Relaxed structures from a DFT study of CH2C adsorbed on N/Ti-terminated TiN(100)

They can include metastable forms and reference structures, such as a clean host or a free molecule. Learned potentials proposed many of the starting structures, and made any amorphous part.

A slab (C2H2N48Ti48), relaxed in rev-vdW-DF2 with the first 48 atoms held:
100
Lattice="10.7848 0 0 -4.148 9.9552 0 0 0 22.5" pbc="T T F"
N 0.01 0 6
Ti 2.084 0.415 6
N 4.158 0.83 6
Ti 6.232 1.244 6
N 8.306 1.659 6
Ti -0.405 2.074 6
N 1.669 2.489 6
Ti 3.743 2.904 6
N 5.817 3.318 6
Ti 7.891 3.733 6
N -0.82 4.148 6
Ti 1.254 4.563 6
N 3.328 4.978 6
Ti 5.402 5.392 6
N 7.476 5.807 6
Ti -1.234 6.222 6
N 0.84 6.637 6
Ti 2.914 7.052 6
N 4.988 7.466 6
Ti 7.062 7.881 6
N -1.649 8.296 6
Ti 0.425 8.711 6
N 2.499 9.126 6
Ti 4.573 9.54 6
Ti 0.01 0 8.115
N 2.084 0.415 8.115
Ti 4.158 0.83 8.115
N 6.232 1.244 8.115
Ti 8.306 1.659 8.115
N -0.405 2.074 8.115
Ti 1.669 2.489 8.115
N 3.743 2.904 8.115
Ti 5.817 3.318 8.115
N 7.891 3.733 8.115
Ti -0.82 4.148 8.115
N 1.254 4.563 8.115
Ti 3.328 4.978 8.115
N 5.402 5.392 8.115
Ti 7.476 5.807 8.115
N -1.234 6.222 8.115
Ti 0.84 6.637 8.115
N 2.914 7.052 8.115
Ti 4.988 7.466 8.115
N 7.062 7.881 8.115
Ti -1.649 8.296 8.115
N 0.425 8.711 8.115
Ti 2.499 9.126 8.115
N 4.573 9.54 8.115
Ti 2.062 0.43 10.231
N 4.157 0.828 10.24
Ti 6.241 1.247 10.217
N 8.308 1.661 10.244
Ti -0.397 2.069 10.237
Ti 3.729 2.897 10.222
N 5.812 3.32 10.237
Ti 7.898 3.73 10.226
N -0.82 4.145 10.237
Ti 1.255 4.541 10.235
N 3.328 4.977 10.242
Ti 5.401 5.395 10.214
N 7.472 5.807 10.235
Ti -1.236 6.213 10.22
N 0.84 6.636 10.236
Ti 2.912 7.052 10.209
N 4.986 7.464 10.241
Ti 7.063 7.879 10.2
N -1.647 8.298 10.239
Ti 0.427 8.714 10.208
N 2.5 9.125 10.235
Ti 4.585 9.544 10.231
N 0.01 0 10.266
N 1.669 2.489 10.259
Ti 4.177 0.816 12.23
Ti 8.203 1.646 12.234
Ti 5.796 3.332 12.229
Ti -0.85 4.258 12.222
Ti 3.325 4.991 12.234
Ti 7.457 5.811 12.227
Ti 0.85 6.646 12.227
Ti 4.972 7.454 12.233
Ti -1.628 8.288 12.227
Ti 2.495 9.109 12.227
N 2.128 0.388 12.323
Ti 1.772 2.497 12.317
Ti 6.658 9.858 12.329
N 6.224 1.241 12.394
N 3.755 2.907 12.401
N 7.883 3.739 12.385
N 1.246 4.576 12.382
N 5.397 5.394 12.382
N -1.239 6.24 12.396
N 2.912 7.05 12.383
N 7.056 7.875 12.393
N 0.431 8.706 12.376
N 4.56 9.537 12.384
N -0.452 2.136 12.471
C 0.062 1.553 13.634
C 0.689 2.285 14.617
H 0.557 3.37 14.723
H 1.166 1.77 15.452

A slab (C2H2N48Ti48), relaxed in rev-vdW-DF2 with the first 48 atoms held:
100
Lattice="10.7848 0 0 -4.148 9.9552 0 0 0 22.5" pbc="T T F"
N 0.01 0 6
Ti 2.084 0.415 6
N 4.158 0.83 6
Ti 6.232 1.244 6
N 8.306 1.659 6
Ti -0.405 2.074 6
N 1.669 2.489 6
Ti 3.743 2.904 6
N 5.817 3.318 6
Ti 7.891 3.733 6
N -0.82 4.148 6
Ti 1.254 4.563 6
N 3.328 4.978 6
Ti 5.402 5.392 6
N 7.476 5.807 6
Ti -1.234 6.222 6
N 0.84 6.637 6
Ti 2.914 7.052 6
N 4.988 7.466 6
Ti 7.062 7.881 6
N -1.649 8.296 6
Ti 0.425 8.711 6
N 2.499 9.126 6
Ti 4.573 9.54 6
Ti 0.01 0 8.115
N 2.084 0.415 8.115
Ti 4.158 0.83 8.115
N 6.232 1.244 8.115
Ti 8.306 1.659 8.115
N -0.405 2.074 8.115
Ti 1.669 2.489 8.115
N 3.743 2.904 8.115
Ti 5.817 3.318 8.115
N 7.891 3.733 8.115
Ti -0.82 4.148 8.115
N 1.254 4.563 8.115
Ti 3.328 4.978 8.115
N 5.402 5.392 8.115
Ti 7.476 5.807 8.115
N -1.234 6.222 8.115
Ti 0.84 6.637 8.115
N 2.914 7.052 8.115
Ti 4.988 7.466 8.115
N 7.062 7.881 8.115
Ti -1.649 8.296 8.115
N 0.425 8.711 8.115
Ti 2.499 9.126 8.115
N 4.573 9.54 8.115
N 0.01 -0.001 10.247
Ti 2.122 0.423 10.233
Ti 6.211 1.215 10.224
N 8.31 1.663 10.243
Ti -0.384 2.081 10.217
N 1.682 2.48 10.245
Ti 3.75 2.865 10.233
N 5.82 3.325 10.239
Ti 7.9 3.745 10.218
N -0.816 4.146 10.24
Ti 1.256 4.541 10.217
N 3.329 4.978 10.247
Ti 5.401 5.417 10.216
N 7.473 5.809 10.239
Ti -1.242 6.21 10.218
N 0.838 6.632 10.243
Ti 2.909 7.09 10.227
N 4.974 7.475 10.246
Ti 7.038 7.873 10.216
N -1.655 8.291 10.239
Ti 0.444 8.741 10.224
Ti 4.536 9.53 10.227
N 4.164 0.826 10.292
N 2.492 9.13 10.27
Ti 0.009 0 12.231
Ti 8.319 1.671 12.229
Ti 1.683 2.479 12.241
Ti 5.823 3.341 12.223
Ti -0.815 4.145 12.234
Ti 3.328 4.979 12.231
Ti 7.47 5.811 12.233
Ti 0.834 6.62 12.229
Ti 4.97 7.478 12.246
Ti -1.668 8.282 12.223
N 6.295 1.347 12.263
N 0.354 8.613 12.262
N 2.077 0.399 12.374
N -0.396 2.069 12.387
N 3.755 2.916 12.374
N 7.899 3.746 12.377
N 1.262 4.557 12.387
N 5.394 5.402 12.385
N -1.244 6.21 12.377
N 2.903 7.051 12.381
N 7.05 7.886 12.385
Ti 2.441 9.164 12.447
N 4.569 9.55 12.382
Ti 4.229 0.782 12.489
C 1.411 9.85 14.106
H 3.756 1.1 14.426
C 4.644 0.505 14.843
H 4.588 0.541 15.938
